Relaxed structures from a DFT study of these cases:
- rutile TiO2 with 3 Zr for Ti in 8 formula units; one quasi-random cell, stress-free
- anatase TiO2 with 3 Zr for Ti in 8 formula units; one quasi-random cell, stress-free
- α-PbO2-type TiO2 with 3 Zr for Ti in 8 formula units; one quasi-random cell, stress-free
- brookite TiO2 with 3 Zr for Ti in 8 formula units; one quasi-random cell, stress-free
- baddeleyite-type TiO2 with 3 Zr for Ti in 8 formula units; one quasi-random cell, stress-free

They can include metastable forms, forms that only their symmetry keeps from distorting, and reference structures, such as a clean host or a free molecule. Many lattices were held, and may come from another functional. Learned potentials proposed many of the starting structures, and made any amorphous part.

A crystal, started in the rutile structure (Ti5Zr3O16), relaxed in PBEsol with the lattice free:
{"group": "Cm", "cell": {"a": 9.403, "b": 12.222, "c": 6.643, "beta": 134.88}, "sites": [["O", "2a", 0.129, 0, 0.1985], ["O", "2a", 0.1305, 0, 0.809], ["O", "2a", 0.1308, 0.5, 0.8151], ["O", "2a", 0.1316, 0.5, 0.1975], ["O", "4b", 0.1258, 0.2619, 0.2001], ["O", "4b", 0.1269, 0.2616, 0.8004], ["O", "4b", 0.3171, 0.3785, 0.6893], ["O", "4b", 0.3234, 0.1318, 0.6952], ["O", "4b", 0.4307, 0.3613, 0.3045], ["O", "4b", 0.4424, 0.1214, 0.3156], ["Ti", "2a", 0.1403, 0.5, 0.4926], ["Ti", "4b", 0.106, 0.3778, 0.9682], ["Ti", "4b", 0.1187, 0.2553, 0.4844], ["Zr", "2a", 0.1039, 0, 0.4784], ["Zr", "4b", 0.1308, 0.1312, 0.0053]]}

A crystal, started in the rutile structure (Ti5Zr3O16), relaxed in r2SCAN+rVV10 with the lattice free:
{"group": "Cm", "cell": {"a": 9.392, "b": 12.27, "c": 6.634, "beta": 134.88}, "sites": [["O", "2a", 0.1291, 0, 0.1982], ["O", "2a", 0.1303, 0, 0.8085], ["O", "2a", 0.1305, 0.5, 0.814], ["O", "2a", 0.1312, 0.5, 0.1968], ["O", "4b", 0.1258, 0.2617, 0.2002], ["O", "4b", 0.1267, 0.2616, 0.7992], ["O", "4b", 0.3165, 0.3787, 0.6885], ["O", "4b", 0.324, 0.1322, 0.6958], ["O", "4b", 0.43, 0.3615, 0.3032], ["O", "4b", 0.4423, 0.1215, 0.3151], ["Ti", "2a", 0.1389, 0.5, 0.4936], ["Ti", "4b", 0.1078, 0.3778, 0.971], ["Ti", "4b", 0.1192, 0.2554, 0.4859], ["Zr", "2a", 0.1048, 0, 0.479], ["Zr", "4b", 0.1302, 0.1312, 0.0044]]}

A crystal, started in the rutile structure (Ti5Zr3O16), relaxed in LDA with the lattice free:
{"group": "Cm", "cell": {"a": 9.31, "b": 12.144, "c": 6.571, "beta": 134.86}, "sites": [["O", "2a", 0.1296, 0, 0.1972], ["O", "2a", 0.1302, 0, 0.8072], ["O", "2a", 0.1317, 0.5, 0.8116], ["O", "2a", 0.1318, 0.5, 0.1963], ["O", "4b", 0.1258, 0.2627, 0.199], ["O", "4b", 0.1262, 0.2623, 0.7968], ["O", "4b", 0.3173, 0.3782, 0.689], ["O", "4b", 0.3223, 0.1319, 0.6936], ["O", "4b", 0.4277, 0.3608, 0.2997], ["O", "4b", 0.4426, 0.1209, 0.3147], ["Ti", "2a", 0.1383, 0.5, 0.5024], ["Ti", "4b", 0.1084, 0.3785, 0.976], ["Ti", "4b", 0.1219, 0.255, 0.4913], ["Zr", "2a", 0.1008, 0, 0.4734], ["Zr", "4b", 0.1315, 0.1317, 0.0042]]}

A crystal, started in the columbite structure (16 O, 5 Ti and 3 Zr atoms), relaxed in PBEsol with the lattice free:
24
Lattice="-0.0291 -0.0028 4.9697 4.7675 5.5996 -0.03 -4.7255 5.5653 0.0237" pbc="T T T"
O 3.655 4.971 0.316
O -1.224 2.138 0.425
O -1.276 7.723 0.422
O -1.009 4.987 0.453
Zr -2.461 3.839 1.205
Ti 2.463 3.858 1.228
Ti -0.07 6.592 1.223
Ti 0.073 1.062 1.272
O 1.21 7.723 1.976
O 1.223 4.995 2.08
O 1.263 2.19 2.179
O -3.757 5.008 2.16
O 3.768 6.214 2.788
O -1.39 3.387 2.9
O -1.117 6.259 2.879
O -1.277 9.03 2.881
Zr 0.041 4.525 3.715
Zr 2.338 7.294 3.666
Ti -0.068 10.181 3.681
Ti -2.386 7.336 3.785
O 1.193 9.025 4.441
O 0.979 6.211 4.647
O 1.404 3.373 4.659
O -3.606 6.213 4.669

A crystal, started in the columbite structure (16 O, 5 Ti and 3 Zr atoms), loosely relaxed in r2SCAN+rVV10 with the lattice free:
24
Lattice="-0.0296 -0.0041 4.9765 4.7709 5.5939 -0.0321 -4.7337 5.5637 0.0227" pbc="T T T"
O 3.657 4.972 0.315
O -1.219 2.143 0.417
O -1.013 4.985 0.447
O -1.276 7.721 0.418
Zr -2.471 3.846 1.203
Ti 2.466 3.856 1.232
Ti -0.072 6.586 1.221
Ti 0.069 1.067 1.273
O 1.2 7.722 1.975
O 1.228 4.999 2.086
O 1.258 2.199 2.189
O -3.761 5.015 2.169
O 3.767 6.206 2.784
O -1.395 3.381 2.895
O -1.126 6.249 2.878
O -1.281 9.022 2.883
Zr 0.041 4.505 3.718
Zr 2.331 7.28 3.665
Ti -0.07 10.176 3.685
Ti -2.387 7.328 3.788
O 1.183 9.013 4.444
O 1.404 3.361 4.675
O -3.609 6.201 4.679
O 0.98 6.198 4.655

A crystal, started in the columbite structure (16 O, 5 Ti and 3 Zr atoms), loosely relaxed in LDA with the lattice free:
24
Lattice="-0.0441 -0.115 4.8912 4.7943 5.3831 -0.1703 -4.7838 5.3759 -0.0885" pbc="T T T"
O 3.765 4.76 0.222
O -1.366 7.416 0.235
O -1.322 1.982 0.322
O -0.924 4.69 0.288
Ti -0.13 6.323 1.023
Zr -2.482 3.745 1.074
Ti 2.548 3.734 1.15
Ti -0.025 1.052 1.224
O 1.082 7.537 1.71
O 1.356 4.98 2.033
O -3.72 4.92 2.099
O 1.129 2.269 2.218
O 3.819 5.893 2.606
O -1.482 3.143 2.748
O -1.162 5.903 2.666
O -1.337 8.605 2.666
Zr 2.192 6.832 3.272
Zr 0.106 4.124 3.45
Ti -0.021 9.729 3.38
Ti -2.474 6.942 3.53
O 1.16 8.539 4.147
O -3.658 5.847 4.544
O 0.951 5.826 4.455
O 1.403 3.12 4.611

A crystal, started in the brookite structure (16 O, 5 Ti and 3 Zr atoms), relaxed in PBEsol with the lattice free:
24
Lattice="0.011 0.0995 5.1749 -0.0098 5.4687 0.1058 -9.6324 0.0169 -0.0202" pbc="T T T"
O -7.367 2.092 0.224
O -7.039 4.802 0.28
Ti -3.722 2.388 0.715
Zr -1.271 5.122 0.847
O -9.326 0.864 0.932
O -5.028 3.556 1.047
O -4.682 0.787 1.552
O -0.139 3.483 1.728
Ti -8.381 2.296 1.901
Ti -6.105 5.035 1.974
O -2.63 2.114 2.272
O -2.198 4.817 2.596
O -7.339 0.635 2.77
O -7.078 3.372 2.832
Zr -3.593 0.537 3.359
O -9.362 1.861 3.531
Zr -1.313 3.098 3.527
O -5.094 4.682 3.594
O -4.75 2.049 4.3
O -0.028 4.659 4.382
Ti -8.318 0.508 4.467
Ti -6.166 3.303 4.513
O -2.273 1.279 4.821
O -2.558 3.873 5.051

A crystal, started in the brookite structure (16 O, 5 Ti and 3 Zr atoms), loosely relaxed in r2SCAN+rVV10 with the lattice free:
24
Lattice="0.0098 0.0987 5.1786 -0.007 5.4743 0.1048 -9.6402 0.0121 -0.0178" pbc="T T T"
O -7.367 2.084 0.223
O -7.05 4.797 0.281
Ti -3.719 2.391 0.722
O -9.33 0.863 0.934
Zr -1.266 5.132 0.854
O -5.032 3.554 1.05
O -4.685 0.781 1.551
O -0.135 3.485 1.724
Ti -8.382 2.293 1.9
Ti -6.109 5.034 1.971
O -2.631 2.111 2.277
O -2.202 4.82 2.597
O -7.336 0.641 2.773
O -7.09 3.381 2.835
Zr -3.603 0.528 3.371
O -9.369 1.853 3.531
Zr -1.311 3.101 3.532
O -5.101 4.678 3.597
O -4.755 2.051 4.303
O -0.024 4.666 4.38
Ti -8.323 0.506 4.466
Ti -6.171 3.3 4.516
O -2.281 1.28 4.834
O -2.565 3.88 5.057

A crystal, started in the brookite structure (16 O, 5 Ti and 3 Zr atoms), loosely relaxed in LDA with the lattice free:
24
Lattice="0.0079 0.1058 5.1223 -0.0067 5.3994 0.1126 -9.5918 0.0113 -0.0142" pbc="T T T"
O -7.324 2.031 0.232
O -7.018 4.712 0.294
Ti -3.698 2.365 0.715
Zr -1.265 5.075 0.848
O -9.28 0.851 0.938
O -5.012 3.507 1.057
O -4.65 0.773 1.541
O -0.15 3.443 1.707
Ti -8.345 2.27 1.888
Ti -6.074 4.972 1.962
O -2.596 2.057 2.235
O -2.208 4.73 2.562
O -7.309 0.632 2.75
O -7.048 3.332 2.813
Zr -3.569 0.51 3.347
O -9.31 1.845 3.511
Zr -1.314 3.058 3.507
O -5.087 4.625 3.58
O -4.719 2.022 4.264
O -0.044 4.607 4.342
Ti -8.28 0.502 4.426
Ti -6.14 3.255 4.478
O -2.239 1.32 4.76
O -2.593 3.89 4.983

A crystal, started in the baddeleyite structure (16 O, 5 Ti and 3 Zr atoms), relaxed in PBEsol with the lattice free:
24
Lattice="-0.8362 -0.0317 5.0998 4.8774 4.9422 -0.0239 -4.9778 5.0419 -0.0536" pbc="T T T"
O -2.275 6.339 0.106
O 2.705 6.009 0.266
O -0.573 8.998 0.57
O -0.429 4.198 0.775
Zr -3.78 5.228 1.029
Ti 1.121 5.274 1.104
Ti -1.722 7.806 1.361
Zr -1.631 2.674 1.466
O -0.055 6.647 1.74
O 0.023 1.592 1.851
O 1.836 3.827 2.282
O -3.15 3.8 2.403
O -2.71 6.319 2.662
O 2.093 6.184 2.789
O -0.959 8.438 3.152
O -0.8 3.347 3.33
Ti 0.554 7.276 3.491
Ti 0.682 2.168 3.626
Ti 2.745 4.658 3.968
Zr -2.046 4.799 3.989
O -0.444 0.863 4.307
O -0.38 5.986 4.363
O 1.347 3.6 4.826
O -3.578 3.596 4.896

A crystal, started in the baddeleyite structure (16 O, 5 Ti and 3 Zr atoms), loosely relaxed in r2SCAN+rVV10 with the lattice free:
24
Lattice="-0.8035 -0.0351 5.1436 4.871 4.9089 0.0026 -5.001 5.0369 -0.0932" pbc="T T T"
O -2.288 6.301 0.123
O 2.705 5.928 0.343
O -0.582 8.914 0.519
O -0.41 4.144 0.726
Zr -3.811 5.199 1.013
Ti 1.108 5.231 1.124
Ti -1.731 7.766 1.351
Zr -1.618 2.655 1.463
O -0.08 6.586 1.775
O 0.005 1.537 1.905
O 1.847 3.799 2.278
O -3.136 3.793 2.389
O -2.733 6.313 2.69
O 2.084 6.164 2.873
O -0.956 8.459 3.124
O -0.767 3.378 3.302
Ti 0.525 7.286 3.497
Ti 0.685 2.17 3.653
Ti 2.75 4.651 4.015
Zr -2.021 4.8 4.005
O -0.434 0.899 4.39
O -0.359 6.005 4.424
O 1.375 3.573 4.835
O -3.546 3.57 4.902

A crystal, started in the baddeleyite structure (16 O, 5 Ti and 3 Zr atoms), loosely relaxed in LDA with the lattice free:
24
Lattice="-0.8489 -0.0072 5.007 4.8588 4.9494 -0.0149 -4.9015 4.9929 -0.0039" pbc="T T T"
O 2.669 6.126 0.113
O -2.216 6.34 0.115
O -0.564 9.04 0.685
O -0.45 4.238 0.854
Zr -3.723 5.207 1.046
Ti 1.133 5.249 1.076
Ti -1.668 7.755 1.424
Zr -1.632 2.667 1.458
O 0.015 6.648 1.736
O 0.063 1.679 1.768
O 1.793 3.794 2.315
O -3.147 3.761 2.421
O -2.631 6.28 2.62
O 2.159 6.129 2.664
O -0.92 8.333 3.219
O -0.828 3.295 3.355
Ti 0.685 7.188 3.527
Ti 0.704 2.223 3.57
Ti 2.782 4.644 3.906
Zr -2.043 4.788 3.952
O -0.413 0.834 4.163
O -0.377 5.917 4.28
O 1.308 3.66 4.816
O -3.579 3.62 4.862
